Relaxed structures from a DFT study of a free-standing 0.92 nm thick (111) film of Al (Fm-3m); 4 atomic layers

They can include metastable forms, forms that only their symmetry keeps from distorting, and reference structures, such as a clean host or a free molecule. Many lattices were held, and may come from another functional.

A film (4 Al atoms), relaxed in PBEsol:
4
Lattice="2.8202 0 0 1.4101 2.4424 0 0 0 21.9" pbc="T T F"
Al 0 0 7.461
Al 2.82 1.628 9.798
Al 1.41 0.814 12.102
Al 0 0 14.439

A film (4 Al atoms), relaxed in r2SCAN:
4
Lattice="2.8202 0 0 1.4101 2.4424 0 0 0 21.9" pbc="T T F"
Al 0 0 7.462
Al 2.82 1.628 9.794
Al 1.41 0.814 12.106
Al 0 0 14.438
